Relaxed structures from a DFT study of an O vacancy near the interface of amorphous Al2O3 on amorphous InGa3Zn2O8

They can include metastable forms and reference structures, such as a clean host or a free molecule. Learned potentials proposed many of the starting structures, and made any amorphous part.

A periodic cell (Al52Ga30In10O157Zn20), relaxed in r2SCAN:
269
Lattice="11 0 0 0 11 0 0 0 25.3497" pbc="T T T"
O 7.849 9.351 0.147
Ga 8.287 3.655 0.199
O 0.204 9.875 0.24
In 2.52 3.917 0.34
Zn 7.39 0.242 0.703
Zn 3.589 0.723 0.694
Ga 9.521 9.083 0.944
Ga 6.609 5.953 0.972
O 5.855 3.064 1.196
Ga 3.048 7.197 1.212
O 8.529 5.422 1.283
In 10.739 6.144 1.253
O 1.277 7.745 1.285
O 3.35 5.412 1.494
O 9.08 2.793 1.6
O 0.33 0.914 1.72
O 2.885 2.341 1.684
Zn 0.032 2.823 1.684
O 3.219 10.167 1.755
Zn 1.359 9.9 1.88
O 8.902 10.516 2.139
O 6.192 0.269 2.246
O 9.768 7.768 2.374
O 0.38 4.52 2.472
Ga 6.044 2.051 2.624
O 3.953 7.85 2.72
O 5.986 5.607 2.766
Zn 4.341 4.593 3.012
Ga 10.192 0.392 3.134
Zn 8.728 3.703 3.232
Zn 8.341 6.479 3.151
O 7.191 8.003 3.25
Ga 2.807 2.035 3.483
Ga 5.555 7.279 3.494
Ga 3.809 9.869 3.455
O 0.319 9.877 3.593
In 7.23 10.021 3.571
O 4.616 2.652 3.781
O 7.296 2.476 3.9
O 0.963 6.774 3.956
Ga 10.73 8.115 3.962
Ga 1.19 4.858 4.089
O 2.868 0.378 4.165
O 9.992 1.868 4.247
O 8.815 5.172 4.425
Zn 2.817 7.104 4.443
O 3.082 5.144 4.529
O 5.345 9.716 4.455
O 1.661 2.938 4.558
O 8.653 10.715 4.942
O 2.861 8.945 5.02
Zn 1.544 10.411 5.114
Ga 8.301 1.566 5.196
O 4.923 7.225 5.227
Ga 5.49 2.579 5.458
O 9.973 8.012 5.611
O 6.063 4.264 5.724
Zn 10.765 2.871 5.824
O 0.535 4.712 5.868
O 6.595 1.179 6.003
Ga 4.473 8.885 6.044
In 7.899 4.942 6.346
Zn 4.892 5.697 6.307
O 8.817 2.829 6.52
In 2.459 3.877 6.477
Zn 10.769 6.373 6.575
O 4.059 2.468 6.671
In 9.14 9.612 6.711
O 0.508 10.316 6.679
O 4.469 10.502 7.022
O 7.082 9.24 7.205
Ga 6.262 10.871 7.274
O 0.989 2.439 7.439
O 1.381 7.104 7.426
O 9.263 5.785 7.567
O 6.313 6.103 7.646
O 3.66 5.11 7.698
Zn 1.537 0.571 7.78
Ga 0.865 8.774 7.765
O 4.17 8.131 7.853
O 8.923 0.275 8.106
Ga 4.47 1.977 8.39
In 8.063 2.213 8.481
O 10.13 8.833 8.474
O 6.144 1.186 8.642
Zn 2.923 6.716 8.663
Ga 3.858 9.861 8.749
In 6.181 7.888 8.769
O 1.992 9.685 8.85
O 3.185 0.827 8.948
Ga 5.473 4.888 8.9
O 7.161 4.036 8.99
Ga 0.389 2.76 9.191
Zn 8.818 5.127 9.304
O 9.667 3.239 9.534
O 4.546 3.34 9.628
O 5.478 9.727 9.686
O 0.253 0.93 9.779
O 1.641 3.979 9.805
Ga 9.617 10.954 9.812
Ga 9.506 7.923 9.925
O 4.855 6.325 9.954
O 7.773 7.383 10.002
Zn 1.916 0.128 10.398
Zn 6.313 0.266 10.536
O 10.036 6.254 10.462
O 8.212 1.019 10.569
O 2.076 6.984 10.569
Ga 3.125 3.37 10.788
O 9.83 9.492 11.001
In 0.782 5.429 11.156
O 2.997 9.832 11.287
O 2.491 1.805 11.556
In 9.165 2.587 11.662
Zn 7.904 6.322 11.731
Ga 4.491 6.368 11.758
Ga 2.215 8.309 11.871
O 5.342 1.042 12.043
O 0.015 3.538 11.989
O 3.553 4.693 12.028
O 8.234 4.455 12.145
O 6.127 6.877 12.428
Zn 3.703 0.183 12.502
O 10.32 1.093 12.839
Ga 1.101 1.587 12.812
O 3.523 7.482 12.943
Ga 9.887 9.114 12.851
O 8.545 7.836 12.981
O 0.672 8.348 13.006
O 0.656 5.657 13.283
Ga 6.205 1.869 13.398
O 1.998 0.085 13.492
Ga 6.781 8.236 13.538
O 8.05 2.12 13.63
O 6.002 3.68 13.666
Al 0.087 4.069 13.701
Zn 4.117 4.135 13.755
Al 7.841 4.089 13.831
O 6.599 10.032 13.768
O 1.314 2.866 14.086
Al 0.74 7.07 14.277
O 9.743 10.025 14.446
Ga 9.473 0.943 14.591
O 9.575 4.039 14.604
O 7.528 5.599 14.799
Al 3.78 7.499 14.778
O 4.24 5.707 15.003
O 5.543 1.357 15.107
O 5.798 7.615 15.085
O 3.408 9.295 15.073
Al 2.045 10.474 15.122
O 2.136 6.8 15.262
O 10.377 7.278 15.341
Al 6.512 10.842 15.302
O 3.332 3.433 15.504
Al 5.908 5.79 15.622
Al 8.815 6.486 15.729
O 8.101 0.368 15.913
O 10.58 1.901 15.899
Al 1.5 2.514 15.851
Al 2.6 5.139 15.89
O 2.338 0.952 16.033
Al 9.993 8.992 15.956
O 0.732 9.647 16.03
O 0.906 4.286 16.134
O 8.307 8.207 16.085
Al 4.837 2.694 16.157
Al 9.89 3.568 16.401
O 5.868 4.123 16.476
O 5.79 9.809 16.509
Al 6.632 8.212 16.735
Al 4.125 9.358 16.71
O 9.059 5.18 16.941
O 8.17 2.867 16.953
O 4.151 7.658 17.039
O 6.749 6.372 17.181
Al 7.389 4.417 17.358
Al 8.067 1.205 17.479
O 2.738 5.321 17.636
O 2.982 10.189 17.641
O 4.404 1.935 17.651
O 1.647 2.519 17.809
Al 1.228 9.607 17.76
Al 2.779 1.012 17.911
O 10.279 9.097 18.092
O 10.4 3.445 18.223
Al 1.278 4.341 18.228
Al 2.988 6.992 18.178
O 1.505 7.949 18.241
O 6.637 0.613 18.337
O 9.46 0.795 18.493
O 6.953 8.547 18.459
O 1 0.18 18.592
Al 0.028 1.787 18.56
O 0.214 5.723 18.585
Al 7.345 6.843 18.935
Al 9.567 5.041 18.968
Al 10.858 7.421 18.964
O 7.594 4.773 19.084
O 9.091 6.854 19.116
Al 5.229 1.551 19.199
Al 9.551 10.221 19.345
Al 6.48 10.062 19.381
O 3.502 0.92 19.664
O 4.846 9.331 19.71
O 3.551 6.823 19.826
O 1.969 4.238 20.039
O 6.025 2.915 20.123
O 6.062 6.457 20.111
O 8.054 10.05 20.244
O 0.57 1.853 20.274
Al 1.105 0.105 20.478
Al 6.242 4.701 20.497
O 5.807 0.465 20.63
O 2.24 9.702 20.621
O 9.881 4.649 20.689
O 0.306 7.454 20.687
Al 4.997 7.824 20.718
Al 3.904 10.48 20.692
Al 3.025 5.472 20.807
O 10.557 10.274 20.76
Al 1.42 3.013 21.218
O 4.467 4.623 21.417
Al 6.626 1.832 21.48
Al 0.168 5.763 21.534
Al 1.839 8.101 21.561
O 6.32 8.571 21.716
Al 7.703 9.537 21.908
O 8.316 2.283 21.964
O 7.272 4.835 21.996
O 1.908 6.202 21.953
O 3.679 8.123 21.997
Al 8.943 4.143 22.136
O 2.796 2.393 22.212
O 1.125 0.337 22.281
O 0.561 3.95 22.407
O 4.026 10.884 22.511
Al 4.21 3.365 22.643
Al 10.734 10.138 22.581
O 9.216 9.031 22.693
O 9.937 5.974 22.787
O 7.181 0.018 22.907
O 5.706 2.457 22.857
Al 2.587 0.788 23.052
O 0.893 8.762 23.073
Al 8.506 1.277 23.447
Al 6.651 5.684 23.427
Al 9.367 7.437 23.479
Al 4.204 7.828 23.625
Al 5.457 10.71 23.581
O 5.114 6.381 23.658
O 10.04 0.456 23.831
O 9.317 3.712 23.923
O 7.686 7.074 23.864
Al 0.062 3.958 24.061
O 5.38 9.059 24.294
O 4.062 3.459 24.398
O 2.151 0.525 24.706
Al 5.73 2.63 24.8
O 6.758 4.492 24.771
O 2.863 7.858 24.783
Al 1.038 8.344 24.835
O 5.183 0.837 24.916
O 7.605 1.849 24.87
O 10.247 7.646 25.017
Al 6.724 8.1 24.974
O 0.58 2.582 25.058
O 0.856 5.158 25.075
Al 0.417 0.737 25.175

A periodic cell (Al52Ga30In10O157Zn20, charge +1, net moment 1 μB), relaxed in r2SCAN:
269
Lattice="11 0 0 0 11 0 0 0 25.3497" pbc="T T T"
O 0.222 9.946 0.201
Ga 8.392 3.808 0.28
In 2.442 3.844 0.445
Zn 7.399 0.279 0.564
Zn 3.722 0.59 0.648
Ga 9.463 9.088 0.831
Ga 5.402 4.856 0.98
O 3.675 5.501 1.012
O 8.925 5.411 1.116
Ga 3.07 7.268 1.132
O 5.749 3.028 1.185
In 10.899 6.163 1.255
O 1.313 7.79 1.297
O 3.026 2.233 1.646
O 9.03 2.783 1.675
O 3.209 10.063 1.694
O 0.332 0.932 1.771
Zn 10.95 2.827 1.782
Zn 1.326 9.953 1.9
O 8.89 10.535 2.015
O 6.166 0.283 2.109
O 0.858 4.444 2.262
O 9.73 7.802 2.273
Ga 5.986 1.992 2.658
O 5.892 5.512 2.664
Zn 8.21 6.394 2.687
O 3.888 7.748 2.714
O 7.073 7.974 2.76
Ga 10.134 0.345 3.161
Zn 8.689 3.642 3.332
Ga 2.8 1.984 3.436
Ga 5.546 7.268 3.381
Ga 3.795 9.826 3.408
In 7.232 9.947 3.365
O 0.28 9.836 3.591
O 0.86 6.686 3.814
O 7.247 2.421 3.907
O 4.614 2.52 3.864
Zn 4.76 4.566 3.938
Ga 10.629 8.062 3.891
O 2.825 0.307 4.095
Ga 1.241 4.777 4.053
O 9.951 1.872 4.262
O 8.596 5.273 4.251
O 5.383 9.645 4.315
Zn 2.678 7.122 4.37
O 1.731 2.933 4.542
O 3.065 5.225 4.631
O 8.635 10.661 4.795
O 2.93 8.886 4.995
Zn 1.55 10.32 5.101
Ga 8.248 1.494 5.199
O 5.172 7.169 5.18
Ga 5.431 2.423 5.585
O 5.858 4.239 5.598
O 9.951 7.979 5.572
O 0.459 4.682 5.777
Zn 10.631 2.896 5.881
Ga 4.605 8.828 5.962
O 6.592 1.082 6.057
In 7.769 5.002 6.197
Zn 4.753 5.824 6.444
O 8.676 2.863 6.477
In 2.375 3.852 6.535
Zn 10.703 6.332 6.541
In 9.081 9.565 6.638
O 3.984 2.423 6.731
O 0.517 10.284 6.671
O 4.503 10.432 6.953
O 7.042 9.133 7.142
O 0.902 2.451 7.421
O 1.3 7.062 7.401
Ga 6.284 10.789 7.401
O 9.167 5.729 7.473
Zn 1.474 0.585 7.73
O 3.561 5.086 7.743
O 6.288 5.963 7.653
O 4.195 8.022 7.756
Ga 0.814 8.743 7.761
O 8.783 0.24 8.028
Ga 4.396 1.916 8.445
In 8.008 2.224 8.478
O 10.071 8.874 8.467
Ga 3.827 9.775 8.636
O 6.091 1.185 8.671
Zn 2.83 6.705 8.672
In 6.168 7.809 8.75
O 3.107 0.719 8.876
O 2.005 9.495 8.895
Ga 5.463 4.816 8.989
Ga 0.351 2.723 9.207
O 7.128 3.994 9.181
Zn 8.777 5.118 9.242
O 9.634 3.214 9.522
O 5.481 9.721 9.557
O 0.224 0.854 9.68
O 4.482 3.293 9.654
Ga 9.567 10.895 9.726
O 1.599 3.954 9.8
Ga 9.483 7.909 9.916
O 4.857 6.304 9.959
O 7.755 7.338 9.988
Zn 1.869 0.021 10.345
O 10.032 6.228 10.38
Zn 6.282 0.24 10.539
O 8.194 0.978 10.533
O 2.079 6.939 10.586
Ga 3.065 3.361 10.811
O 9.805 9.47 10.987
In 0.739 5.408 11.145
O 2.985 9.817 11.31
O 2.439 1.768 11.513
In 9.113 2.568 11.637
Zn 7.869 6.297 11.725
Ga 4.464 6.361 11.757
Ga 2.194 8.294 11.862
O 5.322 1.03 12.047
O 10.987 3.502 11.982
O 3.533 4.68 12.036
O 8.25 4.458 12.182
O 6.102 6.876 12.432
Zn 3.654 0.207 12.479
O 10.282 1.085 12.833
Ga 1.057 1.589 12.781
Ga 9.867 9.106 12.832
O 3.499 7.469 12.943
O 8.532 7.818 12.984
O 0.653 8.334 13.004
O 0.623 5.635 13.281
Ga 6.189 1.863 13.396
O 1.957 0.098 13.484
Ga 6.772 8.237 13.53
O 8.033 2.115 13.644
O 6 3.676 13.683
Al 0.05 4.047 13.688
Zn 4.125 4.126 13.748
O 6.614 10.034 13.778
Al 7.832 4.084 13.853
O 1.278 2.848 14.088
Al 0.726 7.052 14.265
O 9.732 10.02 14.433
Ga 9.461 0.94 14.581
O 9.56 4.037 14.638
O 7.521 5.596 14.835
Al 3.763 7.491 14.756
O 4.233 5.704 15.003
O 5.546 1.365 15.121
O 5.789 7.623 15.09
O 3.376 9.29 15.062
Al 2.02 10.479 15.096
O 2.123 6.786 15.263
O 10.377 7.275 15.35
Al 6.521 10.857 15.303
O 3.33 3.413 15.491
Al 5.896 5.803 15.636
Al 8.816 6.49 15.736
Al 1.488 2.492 15.846
O 8.107 0.38 15.929
O 10.565 1.892 15.929
Al 2.593 5.109 15.853
Al 9.989 8.996 15.925
O 2.345 0.932 16.044
O 0.722 9.661 16.035
O 0.901 4.272 16.145
O 8.31 8.21 16.102
Al 4.842 2.702 16.166
Al 9.881 3.566 16.414
O 5.856 4.141 16.502
O 5.783 9.829 16.505
Al 6.626 8.233 16.727
Al 4.116 9.375 16.672
O 8.163 2.896 17.018
O 9.047 5.196 16.981
O 4.149 7.681 17.045
O 6.716 6.403 17.214
Al 7.36 4.447 17.404
Al 8.089 1.22 17.489
O 2.744 5.293 17.599
O 4.428 1.961 17.682
O 3.029 10.191 17.687
O 1.657 2.515 17.804
Al 1.242 9.634 17.751
Al 2.811 1.024 17.912
Al 2.934 6.97 18.077
O 10.304 9.13 18.134
O 10.422 3.473 18.232
Al 1.27 4.338 18.188
O 1.512 7.976 18.228
O 6.661 0.642 18.361
O 9.467 0.807 18.531
O 6.935 8.596 18.454
O 1.029 0.189 18.602
Al 0.043 1.8 18.562
O 0.255 5.767 18.567
Al 9.595 5.108 18.91
Al 7.353 6.899 18.947
Al 10.864 7.468 18.944
O 7.535 4.883 19.132
O 9.103 6.907 19.07
Al 5.266 1.623 19.249
Al 6.533 10.118 19.387
Al 9.584 10.234 19.381
O 3.525 0.94 19.689
O 3.524 6.762 19.731
O 1.99 4.227 20.029
O 4.998 9.324 19.952
O 6.037 2.992 20.189
O 0.602 1.871 20.265
O 6.141 6.628 20.283
O 8.071 9.974 20.292
Al 1.162 0.13 20.463
Al 6.284 4.777 20.59
O 9.901 4.784 20.631
Al 4.769 7.711 20.568
O 2.303 9.691 20.632
O 5.866 0.525 20.651
O 0.287 7.524 20.679
Al 3.944 10.538 20.721
Al 3.001 5.455 20.793
O 10.584 10.359 20.802
Al 1.434 3.02 21.227
Al 6.765 1.872 21.543
O 4.491 4.774 21.509
Al 0.176 5.819 21.472
Al 1.811 8.142 21.573
O 8.435 2.584 21.867
O 1.899 6.246 21.9
O 3.768 8.019 22.02
Al 7.94 9.94 22.047
Al 9.006 4.323 22.104
O 7.292 4.987 22.103
O 1.227 0.408 22.25
O 2.844 2.491 22.253
O 0.526 3.962 22.373
O 4.039 10.921 22.495
Al 10.828 10.277 22.63
Al 4.256 3.456 22.692
O 6.489 9.213 22.667
O 7.47 0.51 22.75
O 5.775 2.596 22.845
O 9.966 5.99 22.771
O 9.338 9.157 22.767
Al 2.651 0.872 23.07
O 0.949 8.847 23.055
Al 8.732 1.726 23.454
Al 9.484 7.505 23.459
Al 5.489 10.62 23.492
Al 6.78 5.773 23.597
Al 4.154 7.963 23.719
O 10.151 0.659 23.823
O 9.35 3.677 23.929
O 7.859 7.103 23.94
O 5.442 6.814 24.007
Al 0.115 4.013 24.055
Al 6.685 8.395 24.312
O 4.15 3.544 24.462
O 5.078 9.231 24.586
O 2.202 0.609 24.714
Al 5.82 2.549 24.707
O 2.758 7.827 24.712
O 5.287 0.831 24.799
Al 1.031 8.421 24.832
O 7.641 2.025 24.886
O 6.7 4.58 24.918
O 0.964 5.22 24.991
O 10.334 7.701 24.981
O 0.601 2.656 25.116
Al 0.468 0.806 25.217
O 7.8 9.412 25.307

A periodic cell (Al52Ga30In10O157Zn20, charge +2), relaxed in r2SCAN:
269
Lattice="11 0 0 0 11 0 0 0 25.3497" pbc="T T T"
O 7.926 9.509 0.044
O 0.245 9.924 0.244
Ga 8.391 3.799 0.289
In 2.435 3.821 0.446
Zn 7.66 0.402 0.671
Zn 3.658 0.644 0.698
Ga 5.371 4.798 0.886
Ga 9.549 9.088 0.905
O 3.645 5.45 1.072
Ga 3.068 7.23 1.117
O 5.751 2.964 1.155
O 8.979 5.357 1.201
In 10.923 6.145 1.295
O 1.319 7.781 1.313
O 3.013 2.247 1.691
O 8.983 2.718 1.676
O 3.24 10.07 1.709
O 0.357 0.934 1.802
Zn 10.915 2.82 1.796
Zn 1.364 9.905 1.919
O 6.281 0.281 2.101
O 8.966 10.528 2.104
O 0.837 4.415 2.309
O 9.76 7.79 2.325
O 5.893 5.468 2.6
Ga 6.018 1.974 2.654
Zn 8.231 6.388 2.708
O 3.908 7.738 2.686
O 7.088 7.958 2.764
Ga 10.213 0.338 3.222
Zn 8.657 3.65 3.308
Ga 5.557 7.209 3.326
Ga 3.827 9.822 3.417
In 7.265 9.926 3.385
Ga 2.816 1.974 3.475
O 0.333 9.815 3.627
O 0.896 6.672 3.837
O 7.255 2.409 3.934
O 4.641 2.495 3.863
Zn 4.782 4.539 3.895
Ga 10.67 8.047 3.933
O 2.847 0.295 4.116
Ga 1.266 4.764 4.08
O 9.982 1.852 4.304
O 8.595 5.252 4.271
Zn 2.727 7.104 4.348
O 5.412 9.684 4.33
O 1.758 2.921 4.587
O 3.101 5.205 4.628
O 8.645 10.643 4.847
O 2.969 8.867 4.986
O 5.195 7.165 5.137
Zn 1.602 10.298 5.141
Ga 8.271 1.481 5.216
Ga 5.465 2.42 5.579
O 5.871 4.239 5.58
O 9.974 7.964 5.602
O 0.492 4.676 5.807
Zn 10.64 2.905 5.911
Ga 4.646 8.821 5.951
O 6.62 1.092 6.097
In 7.768 4.987 6.218
Zn 4.756 5.827 6.406
O 8.697 2.848 6.494
In 2.398 3.826 6.553
Zn 10.722 6.315 6.582
O 4.022 2.421 6.734
In 9.094 9.546 6.666
O 0.534 10.266 6.683
O 4.516 10.425 6.947
O 7.05 9.127 7.147
O 0.916 2.444 7.446
O 1.328 7.047 7.415
Ga 6.288 10.779 7.416
O 9.178 5.699 7.479
O 6.283 5.972 7.63
O 3.59 5.078 7.73
O 4.211 8.017 7.741
Zn 1.454 0.568 7.769
Ga 0.83 8.723 7.777
O 8.805 0.223 8.054
Ga 4.41 1.905 8.45
In 8.014 2.206 8.487
O 10.085 8.833 8.461
Ga 3.834 9.768 8.626
O 6.1 1.171 8.689
Zn 2.858 6.694 8.687
In 6.168 7.797 8.754
O 3.118 0.712 8.871
O 2.015 9.496 8.9
Ga 5.444 4.813 8.956
O 7.118 3.99 9.109
Ga 0.353 2.727 9.23
Zn 8.769 5.118 9.258
O 9.63 3.203 9.528
O 5.492 9.715 9.547
O 4.481 3.289 9.649
O 0.236 0.849 9.684
O 1.604 3.958 9.801
Ga 9.572 10.907 9.759
O 4.844 6.294 9.944
Ga 9.489 7.897 9.923
O 7.767 7.298 9.963
Zn 1.899 0.031 10.363
O 10.056 6.221 10.365
O 8.193 0.983 10.541
Zn 6.274 0.233 10.556
O 2.094 6.936 10.595
Ga 3.069 3.354 10.814
O 9.796 9.466 10.979
In 0.751 5.409 11.165
O 3 9.808 11.316
O 2.43 1.763 11.504
In 9.116 2.57 11.656
Zn 7.849 6.301 11.736
Ga 4.443 6.361 11.752
Ga 2.193 8.294 11.877
O 5.309 1.032 12.044
O 10.987 3.509 11.988
O 3.523 4.677 12.033
O 8.236 4.459 12.159
O 6.083 6.9 12.4
Zn 3.661 0.186 12.509
O 10.279 1.077 12.821
Ga 1.054 1.584 12.783
Ga 9.857 9.107 12.838
O 3.487 7.461 12.953
O 8.511 7.832 12.957
O 0.639 8.331 12.995
O 0.62 5.638 13.287
Ga 6.177 1.871 13.394
O 1.952 0.092 13.478
Ga 6.751 8.246 13.522
O 8.024 2.114 13.625
O 5.992 3.686 13.656
Al 0.054 4.048 13.708
Zn 4.115 4.127 13.754
Al 7.823 4.092 13.839
O 6.595 10.044 13.762
O 1.281 2.841 14.082
Al 0.712 7.057 14.274
O 9.719 10.024 14.431
Ga 9.449 0.941 14.582
O 9.544 4.027 14.623
O 7.512 5.609 14.806
Al 3.751 7.494 14.776
O 4.219 5.703 15.001
O 5.531 1.371 15.111
O 5.771 7.623 15.073
O 3.361 9.299 15.057
Al 2.006 10.485 15.098
O 2.108 6.788 15.269
O 10.354 7.285 15.343
Al 6.506 10.861 15.294
O 3.32 3.412 15.491
Al 5.888 5.796 15.622
Al 8.792 6.5 15.738
Al 1.476 2.492 15.848
O 8.091 0.384 15.924
O 10.551 1.893 15.917
Al 2.577 5.107 15.85
Al 9.971 9.004 15.936
O 2.335 0.936 16.046
O 0.708 9.671 16.031
O 0.88 4.27 16.117
O 8.287 8.222 16.09
Al 4.828 2.7 16.173
Al 9.863 3.566 16.41
O 5.854 4.135 16.483
O 5.761 9.833 16.488
Al 6.601 8.233 16.709
Al 4.096 9.386 16.672
O 8.152 2.892 17.019
O 9.029 5.194 16.966
O 4.118 7.684 17.021
O 6.707 6.399 17.191
Al 7.348 4.442 17.402
Al 8.071 1.217 17.492
O 2.722 5.29 17.594
O 4.422 1.964 17.693
O 3.014 10.203 17.694
O 1.638 2.521 17.804
Al 1.226 9.65 17.75
Al 2.801 1.036 17.924
Al 2.903 6.972 18.061
O 10.284 9.14 18.115
O 10.408 3.482 18.232
Al 1.246 4.345 18.193
O 1.494 7.992 18.222
O 6.645 0.633 18.365
O 6.88 8.585 18.433
O 9.447 0.808 18.539
O 0.234 5.785 18.527
O 1.006 0.196 18.614
Al 0.022 1.808 18.574
Al 9.582 5.129 18.902
Al 7.331 6.901 18.932
Al 10.849 7.477 18.933
O 9.084 6.927 19.047
O 7.529 4.895 19.126
Al 5.262 1.621 19.268
Al 6.504 10.107 19.378
Al 9.558 10.225 19.375
O 3.51 0.954 19.701
O 3.483 6.763 19.72
O 1.942 4.246 20.031
O 4.971 9.324 19.956
O 6.069 2.981 20.185
O 0.579 1.883 20.277
O 6.111 6.627 20.261
O 8.043 9.898 20.26
Al 1.122 0.133 20.474
Al 4.737 7.702 20.538
Al 6.268 4.775 20.586
O 9.912 4.853 20.627
O 2.277 9.702 20.638
O 5.846 0.514 20.669
O 0.281 7.538 20.674
Al 3.927 10.548 20.722
Al 2.981 5.452 20.789
O 10.539 10.357 20.816
Al 1.402 3.044 21.236
O 4.467 4.719 21.45
Al 6.825 1.877 21.533
Al 0.164 5.863 21.492
Al 1.798 8.165 21.573
O 8.457 2.738 21.855
O 1.897 6.269 21.915
O 3.792 8.022 22.024
Al 7.955 10.004 22.008
Al 8.99 4.423 22.092
O 7.27 5.047 22.098
O 1.173 0.423 22.258
O 2.815 2.516 22.279
O 0.511 3.999 22.394
O 7.763 0.619 22.543
O 3.926 10.881 22.512
Al 4.269 3.455 22.703
Al 10.792 10.28 22.651
O 5.776 2.548 22.849
O 9.903 6.025 22.782
O 9.287 9.146 22.796
O 6.503 9.436 22.806
Al 2.587 0.902 23.073
O 0.922 8.856 23.066
Al 8.81 1.799 23.401
Al 9.393 7.509 23.506
Al 6.697 5.741 23.604
Al 5.196 10.43 23.612
Al 4.13 7.666 23.702
O 10.179 0.673 23.885
O 5.11 6.285 23.886
O 9.367 3.686 23.975
O 7.699 7.156 23.967
Al 0.12 4.015 24.079
Al 6.835 8.617 24.385
O 4.167 3.472 24.495
O 5.085 8.914 24.631
O 2.187 0.614 24.727
Al 5.81 2.404 24.689
O 2.72 7.762 24.698
O 5.209 0.709 24.809
O 7.643 1.981 24.838
Al 1.015 8.391 24.822
O 6.781 4.598 24.968
O 0.965 5.223 25.017
O 10.299 7.687 25.005
Al 0.467 0.802 25.249
O 0.612 2.664 25.153
